Relaxed structures: Fm-3m ThN(111) on R-3m Sr2NBr(0001)

13 cells of ThN(111) on 12 of Sr2NBr(0001), with [3-41] along [01-10]; the film is strained by +3.3% and +3.3% in the plane and −3.3% along its normal. The learned potential PET-MAD placed the film on the substrate, for up to three pairs of terminations. DFT then relaxed up to 6 Å on each side of the interface, with the rest of the substrate held and the rest of the film rigid, and the same atoms of each slab alone.

The interface (36 Br, 88 N, 72 Sr and 52 Th atoms), relaxed in r2SCAN+rVV10:
248
Lattice="-11.7692 6.7949 0 -11.7692 -6.7949 0 0 0 46.08" pbc="T T F"
Br -15.74 -2.291 6.57
Br -7.894 -2.291 6.57
Br -17.702 1.106 6.57
Br -9.856 1.106 6.57
Br -2.01 1.106 6.57
Br -11.817 4.504 6.57
Sr -17.608 -3.374 8.748
Sr -13.789 -3.432 8.662
Sr -9.761 -3.374 8.748
Sr -5.943 -3.432 8.662
Sr -19.569 0.023 8.748
Sr -15.75 -0.035 8.662
Sr -11.723 0.023 8.748
Sr -7.904 -0.035 8.662
Sr -3.877 0.023 8.748
Sr -0.058 -0.035 8.662
Sr -13.685 3.421 8.748
Sr -9.866 3.363 8.662
N -11.755 -4.522 10.031
N -21.563 -1.125 10.031
N -13.716 -1.125 10.031
N -5.87 -1.125 10.031
N -15.678 2.273 10.031
N -7.832 2.273 10.031
N -7.864 -4.538 10.08
N -17.671 -1.141 10.08
N -9.825 -1.141 10.08
N -1.979 -1.141 10.08
N -11.787 2.257 10.08
N -3.941 2.257 10.08
Sr -13.716 -5.654 11.379
Sr -15.677 -2.256 11.379
Sr -11.785 -2.276 11.359
Sr -7.831 -2.256 11.379
Sr -21.592 1.121 11.359
Sr -17.639 1.141 11.379
Sr -13.746 1.121 11.359
Sr -9.793 1.141 11.379
Sr -5.9 1.121 11.359
Sr -15.708 4.519 11.359
Sr -11.754 4.538 11.379
Sr -7.862 4.519 11.359
Br -13.731 -3.397 13.679
Br -9.808 -3.397 13.679
Br -5.885 -3.397 13.679
Br -19.615 0 13.679
Br -15.692 0 13.679
Br -11.769 0 13.679
Br -7.846 0 13.679
Br -3.923 0 13.679
Br 0 0 13.679
Br -13.731 3.398 13.679
Br -9.808 3.397 13.679
Br -5.885 3.397 13.679
Sr -11.769 -4.53 15.988
Sr -7.846 -4.53 15.988
Sr -17.654 -1.132 15.988
Sr -13.731 -1.132 15.988
Sr -9.808 -1.133 15.988
Sr -5.885 -1.133 15.988
Sr -1.962 -1.133 15.988
Sr -15.692 2.265 15.988
Sr -11.769 2.265 15.988
Sr -7.846 2.265 15.988
Sr -3.923 2.265 15.988
Sr -9.808 5.662 15.988
N -9.808 -5.662 17.321
N -15.692 -2.265 17.321
N -11.769 -2.265 17.321
N -7.846 -2.265 17.321
N -3.923 -2.265 17.321
N -17.654 1.132 17.321
N -13.731 1.133 17.321
N -9.808 1.133 17.321
N -5.885 1.132 17.321
N -1.962 1.133 17.321
N -11.769 4.53 17.321
N -7.846 4.53 17.321
Sr -13.731 -3.397 18.653
Sr -9.808 -3.397 18.653
Sr -5.885 -3.397 18.653
Sr -19.615 0 18.653
Sr -15.692 0 18.653
Sr -11.769 0 18.653
Sr -7.846 0 18.653
Sr -3.923 0 18.653
Sr 0 0 18.653
Sr -13.731 3.398 18.653
Sr -9.808 3.397 18.653
Sr -5.885 3.397 18.653
Br -11.769 -4.53 20.962
Br -7.846 -4.53 20.962
Br -17.654 -1.132 20.962
Br -13.731 -1.132 20.962
Br -9.808 -1.133 20.962
Br -5.885 -1.133 20.962
Br -1.962 -1.133 20.962
Br -15.692 2.265 20.962
Br -11.769 2.265 20.962
Br -7.846 2.265 20.962
Br -3.923 2.265 20.962
Br -9.808 5.662 20.962
Sr -11.776 -2.278 23.22
Sr -7.821 -2.233 23.244
Sr -21.594 1.096 23.23
Sr -17.623 1.109 23.245
Sr -7.865 4.531 23.248
Sr -13.734 -5.653 23.305
Sr -15.678 -2.276 23.279
Sr -13.755 1.115 23.271
Sr -9.789 1.148 23.274
Sr -5.876 1.124 23.277
Sr -15.718 4.506 23.277
Sr -11.769 4.513 23.308
N -9.806 -3.4 24.511
N -19.629 -0.024 24.527
N -17.631 -3.392 24.571
N -13.713 -3.405 24.63
N -15.705 -0.018 24.572
N -11.776 -0.02 24.553
N -7.842 -0.003 24.594
N -3.952 0.005 24.609
N -17.637 3.386 24.596
N -13.753 3.362 24.607
N -9.802 3.4 24.637
N -11.767 6.78 24.616
Sr -7.842 -4.519 25.759
Sr -9.848 -1.146 25.838
Sr -11.687 -4.499 25.922
Sr -17.687 -1.167 25.876
Sr -13.669 -1.181 25.94
Sr -2.035 -1.152 25.868
Sr -11.777 2.18 25.921
Sr -7.774 2.327 25.93
Sr -21.575 -1.121 25.991
Sr -5.878 -1.123 26.015
Sr -15.693 2.24 25.995
Sr -3.951 2.259 25.986
Br -13.515 -5.737 28.037
Br -12.108 4.378 28.044
Br -8.217 -2.514 28.068
Br -15.714 -0.424 28.141
Br -9.462 1.026 28.063
Br -19.229 0.486 28.158
Th -3.7 0.565 30.238
Th -7.181 1.612 30.236
Th -9.125 -4.645 30.272
Th -12.682 -3.56 30.259
Th -16.324 -2.638 30.264
Th -6.232 -1.99 30.298
Th -19.904 -1.62 30.322
Th -10.001 -1.028 30.268
Th -13.49 0.058 30.288
Th -17.163 1.191 30.333
Th -10.868 2.706 30.274
Th -14.496 3.702 30.255
Th -11.708 6.427 30.305
N -17.765 -0.971 31.5
N -7.855 -0.467 31.548
N -13.276 -5.698 31.58
N -10.572 -3.066 31.571
N -14.205 -2.057 31.559
N -4.194 -1.492 31.59
N -21.457 0.094 31.595
N -11.427 0.592 31.57
N -15.085 1.677 31.568
N -5.133 2.116 31.583
N -18.683 2.655 31.552
N -8.795 3.152 31.58
N -12.329 4.22 31.567
Th -14.783 -4.138 33.029
Th -8.437 -2.557 33.036
Th -2.1 -0.988 33.026
Th -15.676 -0.466 33.028
Th -19.326 0.583 33.04
Th -9.338 1.089 33.038
Th -12.974 2.154 33.048
Th -6.636 3.699 33.048
Th -11.165 -5.136 33.074
Th -12.069 -1.503 33.065
Th -5.737 0.054 33.072
Th -16.583 3.211 33.083
Th -10.252 4.775 33.065
N -9.032 -4.653 34.58
N -12.698 -3.597 34.575
N -16.291 -2.535 34.555
N -6.348 -2.039 34.581
N -19.901 -1.507 34.582
N -9.947 -0.985 34.576
N -13.582 0.046 34.584
N -3.603 0.583 34.569
N -17.201 1.09 34.569
N -7.245 1.636 34.575
N -10.853 2.671 34.567
N -14.473 3.719 34.579
N -11.76 6.338 34.576
Th -13.274 -5.69 35.962
Th -10.558 -3.076 35.962
Th -14.179 -2.031 35.962
Th -4.221 -1.508 35.962
Th -17.8 -0.986 35.962
Th -7.842 -0.463 35.962
Th -21.422 0.06 35.962
Th -11.463 0.582 35.962
Th -15.084 1.628 35.962
Th -5.126 2.151 35.962
Th -18.706 2.673 35.962
Th -8.747 3.196 35.962
Th -12.369 4.241 35.962
N -11.152 -5.176 37.137
N -14.774 -4.131 37.137
N -8.437 -2.563 37.137
N -12.058 -1.517 37.137
N -2.099 -0.995 37.137
N -15.679 -0.472 37.137
N -5.721 0.051 37.137
N -19.3 0.573 37.137
N -9.342 1.096 37.137
N -12.963 2.142 37.137
N -16.584 3.187 37.137
N -6.626 3.71 37.137
N -10.247 4.755 37.137
Th -9.056 -4.632 39.004
Th -12.678 -3.586 39.004
Th -16.299 -2.541 39.004
Th -6.341 -2.018 39.004
Th -19.92 -1.496 39.004
Th -9.962 -0.973 39.004
Th -13.583 0.073 39.004
Th -3.625 0.595 39.004
Th -17.204 1.118 39.004
Th -7.246 1.641 39.004
Th -10.867 2.686 39.004
Th -14.489 3.731 39.004
Th -11.773 6.345 39.004
N -13.281 -5.678 39.663
N -10.565 -3.064 39.663
N -14.186 -2.019 39.663
N -4.228 -1.496 39.663
N -17.807 -0.974 39.663
N -7.849 -0.451 39.663
N -21.429 0.072 39.663
N -11.47 0.594 39.663
N -15.092 1.64 39.663
N -5.133 2.163 39.663
N -18.713 2.685 39.663
N -8.754 3.208 39.663
N -12.376 4.253 39.663

The strained slab of Fm-3m ThN(111) alone (52 N and 52 Th atoms), relaxed in r2SCAN+rVV10:
104
Lattice="-11.7692 6.7949 0 -11.7692 -6.7949 0 0 0 22.4" pbc="T T F"
Th -9.036 -4.681 6.48
Th -12.658 -3.636 6.48
Th -16.279 -2.59 6.48
Th -6.32 -2.067 6.48
Th -19.9 -1.545 6.48
Th -9.942 -1.022 6.48
Th -13.563 0.023 6.48
Th -3.604 0.546 6.48
Th -17.184 1.069 6.48
Th -7.226 1.591 6.48
Th -10.847 2.637 6.48
Th -14.468 3.682 6.48
Th -11.752 6.295 6.48
N -13.271 -5.718 7.77
N -10.555 -3.105 7.77
N -14.176 -2.06 7.77
N -4.217 -1.537 7.77
N -17.797 -1.014 7.77
N -7.839 -0.492 7.77
N -21.419 0.031 7.77
N -11.46 0.554 7.77
N -15.081 1.599 7.77
N -5.123 2.122 7.77
N -18.703 2.645 7.77
N -8.744 3.167 7.77
N -12.365 4.213 7.77
Th -11.157 -5.197 9.237
Th -14.779 -4.152 9.237
Th -8.441 -2.584 9.237
Th -12.063 -1.538 9.237
Th -2.104 -1.016 9.237
Th -15.684 -0.493 9.237
Th -5.725 0.03 9.237
Th -19.305 0.552 9.237
Th -9.347 1.075 9.237
Th -12.968 2.12 9.237
Th -16.589 3.166 9.237
Th -6.631 3.688 9.237
Th -10.252 4.734 9.237
N -9.044 -4.674 10.773
N -12.665 -3.628 10.773
N -16.286 -2.583 10.773
N -6.328 -2.06 10.773
N -19.907 -1.538 10.773
N -9.949 -1.015 10.773
N -13.57 0.031 10.773
N -3.612 0.553 10.773
N -17.192 1.076 10.773
N -7.233 1.599 10.773
N -10.854 2.644 10.773
N -14.476 3.689 10.773
N -11.76 6.303 10.773
Th -13.274 -5.717 12.158
Th -10.558 -3.103 12.158
Th -14.179 -2.058 12.158
Th -4.221 -1.535 12.158
Th -17.8 -1.013 12.158
Th -7.842 -0.49 12.158
Th -21.422 0.033 12.158
Th -11.463 0.556 12.158
Th -15.084 1.601 12.158
Th -5.126 2.123 12.158
Th -18.706 2.646 12.158
Th -8.747 3.169 12.158
Th -12.368 4.214 12.158
N -11.152 -5.203 13.332
N -14.774 -4.158 13.332
N -8.436 -2.59 13.332
N -12.058 -1.544 13.332
N -2.099 -1.022 13.332
N -15.679 -0.499 13.332
N -5.72 0.024 13.332
N -19.3 0.546 13.332
N -9.342 1.069 13.332
N -12.963 2.115 13.332
N -16.584 3.16 13.332
N -6.626 3.683 13.332
N -10.247 4.728 13.332
Th -9.056 -4.659 15.199
Th -12.678 -3.613 15.199
Th -16.299 -2.568 15.199
Th -6.34 -2.045 15.199
Th -19.92 -1.523 15.199
Th -9.962 -1 15.199
Th -13.583 0.045 15.199
Th -3.624 0.568 15.199
Th -17.204 1.091 15.199
Th -7.246 1.614 15.199
Th -10.867 2.659 15.199
Th -14.488 3.704 15.199
Th -11.772 6.318 15.199
N -13.281 -5.705 15.858
N -10.565 -3.091 15.858
N -14.186 -2.046 15.858
N -4.227 -1.523 15.858
N -17.807 -1 15.858
N -7.849 -0.478 15.858
N -21.429 0.045 15.858
N -11.47 0.568 15.858
N -15.091 1.613 15.858
N -5.133 2.136 15.858
N -18.713 2.658 15.858
N -8.754 3.181 15.858
N -12.375 4.226 15.858

The interface (36 Br, 88 N, 72 Sr and 52 Th atoms), relaxed in r2SCAN+rVV10:
248
Lattice="-11.7692 6.7949 0 -11.7692 -6.7949 0 0 0 48" pbc="T T F"
Br -15.74 -2.291 7.394
Br -7.894 -2.291 7.394
Br -17.702 1.106 7.394
Br -9.856 1.106 7.394
Br -2.01 1.106 7.394
Br -11.817 4.504 7.394
Sr -13.789 -3.432 9.485
Sr -5.943 -3.432 9.485
Sr -15.75 -0.035 9.485
Sr -7.904 -0.035 9.485
Sr -0.058 -0.035 9.485
Sr -9.866 3.363 9.485
Sr -17.608 -3.374 9.572
Sr -9.761 -3.374 9.572
Sr -19.569 0.023 9.572
Sr -11.723 0.023 9.572
Sr -3.877 0.023 9.572
Sr -13.685 3.421 9.572
N -11.755 -4.522 10.855
N -7.864 -4.538 10.904
N -21.563 -1.125 10.855
N -17.671 -1.141 10.904
N -13.716 -1.125 10.855
N -9.825 -1.141 10.904
N -5.87 -1.125 10.855
N -1.979 -1.141 10.904
N -15.678 2.273 10.855
N -11.787 2.257 10.904
N -7.832 2.273 10.855
N -3.941 2.257 10.904
Sr -13.716 -5.654 12.203
Sr -15.677 -2.256 12.203
Sr -11.785 -2.276 12.183
Sr -7.831 -2.256 12.203
Sr -21.592 1.121 12.183
Sr -17.639 1.141 12.203
Sr -13.746 1.121 12.183
Sr -9.793 1.141 12.203
Sr -5.9 1.121 12.183
Sr -15.708 4.519 12.183
Sr -11.754 4.538 12.203
Sr -7.862 4.519 12.183
Br -13.731 -3.397 14.503
Br -9.808 -3.397 14.503
Br -5.885 -3.397 14.503
Br -19.615 0 14.503
Br -15.692 0 14.503
Br -11.769 0 14.503
Br -7.846 0 14.503
Br -3.923 0 14.503
Br 0 0 14.503
Br -13.731 3.398 14.503
Br -9.808 3.397 14.503
Br -5.885 3.397 14.503
Sr -11.769 -4.53 16.812
Sr -7.846 -4.53 16.812
Sr -17.654 -1.132 16.812
Sr -13.731 -1.132 16.812
Sr -9.808 -1.133 16.812
Sr -5.885 -1.133 16.812
Sr -1.962 -1.133 16.812
Sr -15.692 2.265 16.812
Sr -11.769 2.265 16.812
Sr -7.846 2.265 16.812
Sr -3.923 2.265 16.812
Sr -9.808 5.662 16.812
N -9.808 -5.662 18.145
N -15.692 -2.265 18.145
N -11.769 -2.265 18.145
N -7.846 -2.265 18.145
N -3.923 -2.265 18.145
N -17.654 1.132 18.145
N -13.731 1.133 18.145
N -9.808 1.133 18.145
N -5.885 1.132 18.145
N -1.962 1.133 18.145
N -11.769 4.53 18.145
N -7.846 4.53 18.145
Sr -13.731 -3.397 19.477
Sr -9.808 -3.397 19.477
Sr -5.885 -3.397 19.477
Sr -19.615 0 19.477
Sr -15.692 0 19.477
Sr -11.769 0 19.477
Sr -7.846 0 19.477
Sr -3.923 0 19.477
Sr 0 0 19.477
Sr -13.731 3.398 19.477
Sr -9.808 3.397 19.477
Sr -5.885 3.397 19.477
Br -11.769 -4.53 21.786
Br -7.846 -4.53 21.786
Br -17.654 -1.132 21.786
Br -13.731 -1.132 21.786
Br -9.808 -1.133 21.786
Br -5.885 -1.133 21.786
Br -1.962 -1.133 21.786
Br -15.692 2.265 21.786
Br -11.769 2.265 21.786
Br -7.846 2.265 21.786
Br -3.923 2.265 21.786
Br -9.808 5.662 21.786
Sr -9.814 -5.665 24.088
Sr -19.617 -2.257 24.075
Sr -15.698 -2.27 24.079
Sr -11.767 -2.259 24.097
Sr -7.851 -2.273 24.075
Sr -17.656 1.133 24.075
Sr -13.723 1.143 24.118
Sr -9.818 1.125 24.087
Sr -5.866 1.129 24.081
Sr -1.972 1.122 24.1
Sr -15.677 4.525 24.115
Sr -11.782 4.524 24.108
N -11.764 -6.79 25.434
N -13.718 -3.393 25.413
N -9.835 -3.414 25.405
N -19.648 -0.017 25.395
N -15.683 0.017 25.406
N -11.786 -0.007 25.436
N -7.824 -0.002 25.38
N -3.932 -0.014 25.436
N -17.636 3.397 25.402
N -9.799 3.41 25.407
N -5.891 3.39 25.385
N -13.745 3.389 25.464
Sr -11.8 -4.541 26.734
Sr -13.775 -1.155 26.74
Sr -5.915 -1.155 26.728
Sr -17.639 -1.11 26.732
Sr -19.599 2.261 26.733
Sr -7.847 2.26 26.691
Sr -9.831 5.648 26.748
Sr -15.671 -4.505 26.77
Sr -9.765 -1.129 26.755
Sr -1.936 -1.112 26.799
Sr -15.737 2.233 26.769
Sr -11.718 2.278 26.789
Br -7.816 -2.331 28.792
Br -15.764 -2.235 28.795
Br -17.74 1.108 28.842
Br -9.669 1.128 28.766
Br -13.733 -5.617 28.886
Br -11.747 4.54 28.912
N -4.007 -1.531 31.173
N -21.185 0.08 31.17
N -14.84 1.632 31.213
N -10.347 -3.085 31.258
N -4.89 2.098 31.292
N -8.497 3.245 31.274
N -13.881 -2.023 31.416
N -11.261 0.574 31.45
N -17.552 -1.033 31.478
N -7.598 -0.393 31.456
N -18.474 2.702 31.689
Th -19.058 0.552 31.938
N -12.973 -5.68 31.962
Th -14.586 -4.086 31.969
Th -8.243 -2.49 31.961
Th -1.963 -0.992 32.014
Th -15.429 -0.463 31.956
Th -5.475 0.042 32.027
Th -9.13 1.163 31.973
Th -16.311 3.193 31.996
Th -6.383 3.666 32.014
N -12.122 4.245 32.047
Th -9.934 4.81 31.994
Th -10.803 -5.141 32.065
Th -11.795 -1.527 32.078
Th -12.779 2.078 32.084
N -8.891 -4.666 33.815
N -16.02 -2.608 33.773
N -19.729 -1.496 33.751
N -9.713 -1.014 33.818
N -13.37 0.114 33.794
N -3.472 0.514 33.808
N -16.919 1.072 33.842
N -6.982 1.671 33.813
N -14.411 3.706 33.81
N -12.386 -3.49 33.932
N -6.081 -1.98 33.873
N -10.52 2.6 33.919
N -11.438 6.361 34.029
Th -13.034 -5.67 34.943
Th -12.118 4.24 34.935
Th -18.473 2.675 34.981
Th -10.309 -3.061 35.125
Th -13.95 -2.011 35.083
Th -4 -1.51 35.121
Th -17.553 -0.993 35.057
Th -7.607 -0.447 35.067
Th -21.157 0.06 35.117
Th -11.209 0.583 35.099
Th -14.865 1.63 35.113
Th -4.886 2.152 35.101
Th -8.493 3.2 35.099
N -10.922 -5.162 36.488
N -14.543 -4.117 36.488
N -18.164 -3.072 36.488
N -8.206 -2.549 36.488
N -11.827 -1.503 36.488
N -1.868 -0.981 36.488
N -15.448 -0.458 36.488
N -5.49 0.065 36.488
N -19.07 0.587 36.488
N -9.111 1.11 36.488
N -12.732 2.155 36.488
N -16.354 3.201 36.488
N -10.016 4.769 36.488
Th -8.817 -4.634 37.943
Th -12.438 -3.589 37.943
Th -16.059 -2.543 37.943
Th -6.101 -2.021 37.943
Th -19.681 -1.498 37.943
Th -9.722 -0.975 37.943
Th -13.344 0.07 37.943
Th -3.385 0.593 37.943
Th -16.965 1.116 37.943
Th -7.006 1.638 37.943
Th -10.628 2.684 37.943
Th -14.249 3.729 37.943
Th -11.533 6.342 37.943
N -13.034 -5.683 39.418
N -10.318 -3.069 39.418
N -13.94 -2.024 39.418
N -3.981 -1.501 39.418
N -17.561 -0.978 39.418
N -7.602 -0.456 39.418
N -21.182 0.067 39.418
N -11.223 0.59 39.418
N -14.845 1.635 39.418
N -4.886 2.158 39.418
N -18.466 2.68 39.418
N -8.508 3.203 39.418
N -12.129 4.248 39.418
Th -10.925 -5.151 40.672
Th -14.546 -4.106 40.672
Th -18.167 -3.061 40.672
Th -8.209 -2.538 40.672
Th -11.83 -1.493 40.672
Th -1.871 -0.97 40.672
Th -15.451 -0.447 40.672
Th -5.493 0.075 40.672
Th -19.073 0.598 40.672
Th -9.114 1.121 40.672
Th -12.735 2.166 40.672
Th -16.357 3.212 40.672
Th -10.019 4.78 40.672

The strained slab of Fm-3m ThN(111) alone (52 N and 52 Th atoms), relaxed in r2SCAN+rVV10:
104
Lattice="-11.7692 6.7949 0 -11.7692 -6.7949 0 0 0 22.4" pbc="T T F"
N -13.013 -5.695 6.561
N -10.297 -3.081 6.561
N -13.919 -2.036 6.561
N -3.96 -1.513 6.561
N -17.54 -0.991 6.561
N -7.581 -0.468 6.562
N -21.161 0.055 6.561
N -11.203 0.577 6.561
N -14.824 1.623 6.562
N -4.865 2.145 6.561
N -18.445 2.668 6.561
N -8.487 3.191 6.561
N -12.108 4.236 6.561
Th -10.901 -5.172 7.176
Th -14.523 -4.127 7.176
Th -18.144 -3.081 7.176
Th -8.185 -2.559 7.176
Th -11.807 -1.513 7.176
Th -1.848 -0.99 7.176
Th -15.428 -0.468 7.176
Th -5.469 0.055 7.176
Th -19.049 0.578 7.176
Th -9.091 1.1 7.176
Th -12.712 2.146 7.176
Th -16.333 3.191 7.176
Th -9.996 4.759 7.176
N -8.783 -4.651 9.028
N -12.405 -3.605 9.028
N -16.026 -2.56 9.028
N -6.067 -2.038 9.028
N -19.647 -1.515 9.028
N -9.689 -0.992 9.028
N -13.31 0.053 9.029
N -3.351 0.576 9.028
N -16.931 1.099 9.028
N -6.973 1.621 9.029
N -10.594 2.667 9.028
N -14.215 3.712 9.028
N -11.499 6.325 9.028
Th -13.011 -5.695 10.26
Th -10.295 -3.081 10.26
Th -13.916 -2.036 10.26
Th -3.958 -1.513 10.26
Th -17.538 -0.991 10.26
Th -7.579 -0.468 10.26
Th -21.159 0.055 10.26
Th -11.2 0.577 10.26
Th -14.821 1.623 10.26
Th -4.863 2.146 10.26
Th -18.443 2.668 10.26
Th -8.484 3.191 10.26
Th -12.105 4.236 10.26
N -10.898 -5.173 11.675
N -14.519 -4.128 11.675
N -18.14 -3.082 11.675
N -8.182 -2.56 11.675
N -11.803 -1.514 11.675
N -1.845 -0.992 11.675
N -15.424 -0.469 11.675
N -5.466 0.054 11.675
N -19.046 0.576 11.675
N -9.087 1.099 11.675
N -12.708 2.144 11.675
N -16.33 3.19 11.675
N -9.992 4.758 11.675
Th -8.793 -4.645 13.129
Th -12.414 -3.599 13.129
Th -16.035 -2.554 13.129
Th -6.077 -2.031 13.129
Th -19.657 -1.509 13.129
Th -9.698 -0.986 13.129
Th -13.32 0.059 13.129
Th -3.361 0.582 13.129
Th -16.941 1.105 13.129
Th -6.982 1.627 13.129
Th -10.604 2.673 13.129
Th -14.225 3.718 13.129
Th -11.509 6.332 13.129
N -13.01 -5.694 14.604
N -10.294 -3.08 14.604
N -13.915 -2.035 14.604
N -3.957 -1.512 14.604
N -17.537 -0.989 14.604
N -7.578 -0.467 14.604
N -21.158 0.056 14.604
N -11.2 0.579 14.604
N -14.821 1.624 14.604
N -4.862 2.147 14.604
N -18.442 2.67 14.604
N -8.484 3.192 14.604
N -12.105 4.238 14.604
Th -10.901 -5.162 15.858
Th -14.522 -4.117 15.858
Th -18.143 -3.072 15.858
Th -8.185 -2.549 15.858
Th -11.806 -1.504 15.858
Th -1.847 -0.981 15.858
Th -15.427 -0.458 15.858
Th -5.469 0.065 15.858
Th -19.049 0.587 15.858
Th -9.09 1.11 15.858
Th -12.711 2.155 15.858
Th -16.332 3.201 15.858
Th -9.995 4.769 15.858
